Relaxed structures: Fm-3m NaI(100) on F-43m TmNiSb(100)

2 cells of NaI(100) on 2 of TmNiSb(100), with [010] along [001]; the film is strained by −2.3% and −2.3% in the plane and +1.2% along its normal. The learned potential PET-MAD placed the film on the substrate, for up to three pairs of terminations. DFT then relaxed up to 6 Å on each side of the interface, with the rest of the substrate held and the rest of the film rigid, and the same atoms of each slab alone.

The interface (12 I, 12 Na, 16 Ni, 16 Sb and 16 Tm atoms), relaxed in r2SCAN+rVV10:
72
Lattice="4.4076 4.4076 0 -4.4076 4.4076 0 0 0 56" pbc="T T F"
Ni 0.001 6.614 6.714
Tm -2.122 2.207 7.934
Tm 2.119 2.208 7.934
Sb -0.003 4.422 7.907
Sb -0.002 8.805 7.904
Ni -2.203 4.411 9.522
Ni 2.203 4.41 9.523
Sb -2.198 2.204 11.091
Sb 2.193 2.205 11.092
Tm -0.001 4.415 11.095
Tm -0.001 8.809 11.095
Ni 0 2.204 12.686
Ni 0 6.611 12.686
Sb 0 0 14.244
Tm -2.204 2.204 14.244
Tm 2.204 2.204 14.244
Sb 0 4.408 14.244
Ni -2.204 4.408 15.803
Ni 2.204 4.408 15.803
Tm 0 0 17.361
Sb -2.204 2.204 17.361
Sb 2.204 2.204 17.361
Tm 0 4.408 17.361
Ni 0 2.204 18.919
Ni 0 6.611 18.919
Sb 0 0 20.477
Tm -2.204 2.204 20.477
Tm 2.204 2.204 20.477
Sb 0 4.408 20.477
Ni -2.204 4.408 22.036
Ni 2.204 4.408 22.036
Tm 0 0 23.594
Sb -2.204 2.204 23.594
Sb 2.204 2.204 23.594
Tm 0 4.408 23.594
Ni 0 2.204 25.152
Ni 0 6.611 25.152
Tm -2.194 2.202 26.709
Tm 2.194 2.202 26.709
Sb 0 4.416 26.712
Sb 0 8.805 26.712
Ni -2.204 4.406 28.256
Ni 2.203 4.406 28.256
Sb -2.171 2.201 29.828
Sb 2.17 2.201 29.828
Tm -0.001 4.485 29.825
Tm -0.001 8.732 29.825
Ni -0.001 2.2 31.186
I -0.001 0.149 33.048
I -0.001 4.246 33.049
Na -2.006 6.605 32.974
Na 2.004 6.605 32.974
Na -0.003 0.023 36.308
Na -0.003 4.356 36.308
I -2.174 6.598 36.258
I 2.167 6.598 36.257
I -0.005 4.388 39.509
Na -2.209 6.592 39.509
Na 2.199 6.592 39.509
I -0.005 8.796 39.509
Na -0.005 4.388 42.739
I -2.209 6.592 42.739
I 2.199 6.592 42.739
Na -0.005 8.796 42.739
I -0.003 4.388 45.921
I -0.002 8.795 45.921
Na -2.201 6.593 45.995
Na 2.206 6.593 45.995
Na 0.003 4.389 49.039
Na 0.003 8.796 49.039
I -2.202 6.592 49.24
I 2.205 6.592 49.24

The strained slab of Fm-3m NaI(100) alone (12 I and 12 Na atoms), relaxed in r2SCAN+rVV10:
24
Lattice="4.4076 4.4076 0 -4.4076 4.4076 0 0 0 30.24" pbc="T T F"
I -0.012 4.361 7.002
I -0.01 8.771 7.013
Na -2.212 6.568 7.212
Na 2.184 6.562 7.209
Na -0.011 4.367 10.226
Na -0.007 8.774 10.247
I -2.214 6.575 10.327
I 2.194 6.574 10.323
I -0.009 4.378 13.507
Na -2.212 6.582 13.507
Na 2.195 6.582 13.507
I -0.008 8.786 13.507
Na -0.009 4.378 16.737
I -2.212 6.582 16.737
I 2.195 6.582 16.737
Na -0.008 8.786 16.737
I -0.006 4.378 19.92
I -0.006 8.785 19.92
Na -2.205 6.583 19.993
Na 2.203 6.583 19.993
Na -0.001 4.379 23.037
Na -0.001 8.787 23.037
I -2.205 6.582 23.238
I 2.202 6.582 23.238
